Relaxed structures: Zr2AgAuZn4

In Zr2AgAuZn4, every Zn atom was replaced by Cd, In or Hg. Each began in the structure of Zr2AgAuZn4, and the atoms and the lattice relaxed within its symmetry.

Zr2AgAuZn4 (Amm2), relaxed in SOGGA (VASP):
{"group": "Amm2", "cell": {"a": 4.349, "b": 6.256, "c": 9.643}, "sites": [["Ag", "2b", 0.5, 0, 0.3275], ["Au", "2a", 0, 0, 0.6758], ["Zn", "4d", 0, 0.2104, 0.4103], ["Zn", "4e", 0.5, 0.214, 0.5892], ["Zr", "2a", 0, 0, 0.1347], ["Zr", "2b", 0.5, 0, 0.8629]]}

Zr2AgAuZn4 (Amm2), relaxed in HSE06 (our DFT code):
{"group": "Amm2", "cell": {"a": 4.406, "b": 6.43, "c": 9.75}, "sites": [["Ag", "2b", 0.5, 0, 0.3261], ["Au", "2a", 0, 0, 0.6779], ["Zn", "4d", 0, 0.21, 0.4079], ["Zn", "4e", 0.5, 0.2129, 0.5915], ["Zr", "2a", 0, 0, 0.131], ["Zr", "2b", 0.5, 0, 0.8662]]}

Zr2AgAuCd4 (Amm2), relaxed in PBEsol (our DFT code):
{"group": "Amm2", "cell": {"a": 4.57, "b": 6.813, "c": 10.068}, "sites": [["Ag", "2b", 0.5, 0, 0.316], ["Au", "2a", 0, 0, 0.6889], ["Cd", "4d", 0, 0.2121, 0.4032], ["Cd", "4e", 0.5, 0.216, 0.5961], ["Zr", "2a", 0, 0, 0.1291], ["Zr", "2b", 0.5, 0, 0.8673]]}

Zr2AgAuCd4 (Amm2), relaxed in SOGGA (VASP):
{"group": "Amm2", "cell": {"a": 4.572, "b": 6.755, "c": 10.048}, "sites": [["Ag", "2b", 0.5, 0, 0.3173], ["Au", "2a", 0, 0, 0.6876], ["Cd", "4d", 0, 0.213, 0.4039], ["Cd", "4e", 0.5, 0.2167, 0.5954], ["Zr", "2a", 0, 0, 0.131], ["Zr", "2b", 0.5, 0, 0.8655]]}

Zr2AgAuCd4 (Amm2), relaxed in HSE06 (our DFT code):
{"group": "Amm2", "cell": {"a": 4.601, "b": 7.055, "c": 10.087}, "sites": [["Ag", "2b", 0.5, 0, 0.3138], ["Au", "2a", 0, 0, 0.692], ["Cd", "4d", 0, 0.2098, 0.3996], ["Cd", "4e", 0.5, 0.213, 0.5995], ["Zr", "2a", 0, 0, 0.1224], ["Zr", "2b", 0.5, 0, 0.8735]]}

Zr2AgAuIn4 (Amm2), relaxed in PBEsol (our DFT code):
{"group": "Amm2", "cell": {"a": 4.806, "b": 6.499, "c": 10.384}, "sites": [["Ag", "2b", 0.5, 0, 0.3243], ["Au", "2a", 0, 0, 0.6829], ["In", "4d", 0, 0.2313, 0.4085], ["In", "4e", 0.5, 0.2339, 0.5898], ["Zr", "2a", 0, 0, 0.152], ["Zr", "2b", 0.5, 0, 0.8442]]}

Zr2AgAuIn4 (Amm2), relaxed in SOGGA (VASP):
{"group": "Amm2", "cell": {"a": 4.681, "b": 6.589, "c": 10.391}, "sites": [["Ag", "2b", 0.5, 0, 0.327], ["Au", "2a", 0, 0, 0.6792], ["In", "4d", 0, 0.2296, 0.4053], ["In", "4e", 0.5, 0.2321, 0.5932], ["Zr", "2a", 0, 0, 0.147], ["Zr", "2b", 0.5, 0, 0.8497]]}

Zr2AgAuIn4 (Amm2), relaxed in HSE06 (our DFT code):
{"group": "Amm2", "cell": {"a": 4.694, "b": 6.745, "c": 10.537}, "sites": [["Ag", "2b", 0.5, 0, 0.3253], ["Au", "2a", 0, 0, 0.6835], ["In", "4d", 0, 0.2283, 0.4039], ["In", "4e", 0.5, 0.2308, 0.5939], ["Zr", "2a", 0, 0, 0.1435], ["Zr", "2b", 0.5, 0, 0.852]]}

Zr2AgAuHg4 (Amm2), relaxed in PBEsol (our DFT code):
{"group": "Amm2", "cell": {"a": 4.714, "b": 6.228, "c": 10.712}, "sites": [["Ag", "2b", 0.5, 0, 0.3306], ["Au", "2a", 0, 0, 0.6779], ["Hg", "4d", 0, 0.241, 0.4148], ["Hg", "4e", 0.5, 0.2485, 0.5844], ["Zr", "2a", 0, 0, 0.1651], ["Zr", "2b", 0.5, 0, 0.8281]]}

Zr2AgAuHg4 (Amm2), relaxed in SOGGA (VASP):
{"group": "Amm2", "cell": {"a": 4.708, "b": 6.201, "c": 10.668}, "sites": [["Ag", "2b", 0.5, 0, 0.3309], ["Au", "2a", 0, 0, 0.6773], ["Hg", "4d", 0, 0.2413, 0.415], ["Hg", "4e", 0.5, 0.2483, 0.5842], ["Zr", "2a", 0, 0, 0.1655], ["Zr", "2b", 0.5, 0, 0.828]]}

Zr2AgAuHg4 (Amm2), relaxed in HSE06 (our DFT code):
{"group": "Amm2", "cell": {"a": 4.754, "b": 6.368, "c": 10.714}, "sites": [["Ag", "2b", 0.5, 0, 0.3283], ["Au", "2a", 0, 0, 0.6813], ["Hg", "4d", 0, 0.2368, 0.4136], ["Hg", "4e", 0.5, 0.2449, 0.5857], ["Zr", "2a", 0, 0, 0.1593], ["Zr", "2b", 0.5, 0, 0.8326]]}

Zr2AgAuCd4 (Amm2), held on the lattice of Zr2AgAuZn4, relaxed in r2SCAN (our DFT code):
{"group": "Amm2", "cell": {"a": 4.378, "b": 6.361, "c": 9.74}, "sites": [["Ag", "2b", 0.5, 0, 0.3216], ["Au", "2a", 0, 0, 0.6819], ["Cd", "4d", 0, 0.2166, 0.4067], ["Cd", "4e", 0.5, 0.2208, 0.5927], ["Zr", "2a", 0, 0, 0.1367], ["Zr", "2b", 0.5, 0, 0.8611]]}

Zr2AgAuCd4 (Amm2), held on the lattice of Zr2AgAuZn4, relaxed in PBEsol (our DFT code):
{"group": "Amm2", "cell": {"a": 4.354, "b": 6.286, "c": 9.676}, "sites": [["Ag", "2b", 0.5, 0, 0.322], ["Au", "2a", 0, 0, 0.6812], ["Cd", "4d", 0, 0.2182, 0.4076], ["Cd", "4e", 0.5, 0.2224, 0.5918], ["Zr", "2a", 0, 0, 0.1388], ["Zr", "2b", 0.5, 0, 0.8591]]}

Zr2AgAuCd4 (Amm2), held on the lattice of Zr2AgAuZn4, relaxed in SOGGA (VASP):
{"group": "Amm2", "cell": {"a": 4.347, "b": 6.265, "c": 9.636}, "sites": [["Ag", "2b", 0.5, 0, 0.3225], ["Au", "2a", 0, 0, 0.6808], ["Cd", "4d", 0, 0.2186, 0.4077], ["Cd", "4e", 0.5, 0.2228, 0.5917], ["Zr", "2a", 0, 0, 0.1394], ["Zr", "2b", 0.5, 0, 0.8585]]}

Zr2AgAuCd4 (Amm2), held on the lattice of Zr2AgAuZn4, relaxed in HSE06 (our DFT code):
{"group": "Amm2", "cell": {"a": 4.406, "b": 6.425, "c": 9.75}, "sites": [["Ag", "2b", 0.5, 0, 0.3211], ["Au", "2a", 0, 0, 0.6826], ["Cd", "4d", 0, 0.2159, 0.4055], ["Cd", "4e", 0.5, 0.2197, 0.5939], ["Zr", "2a", 0, 0, 0.1346], ["Zr", "2b", 0.5, 0, 0.8628]]}
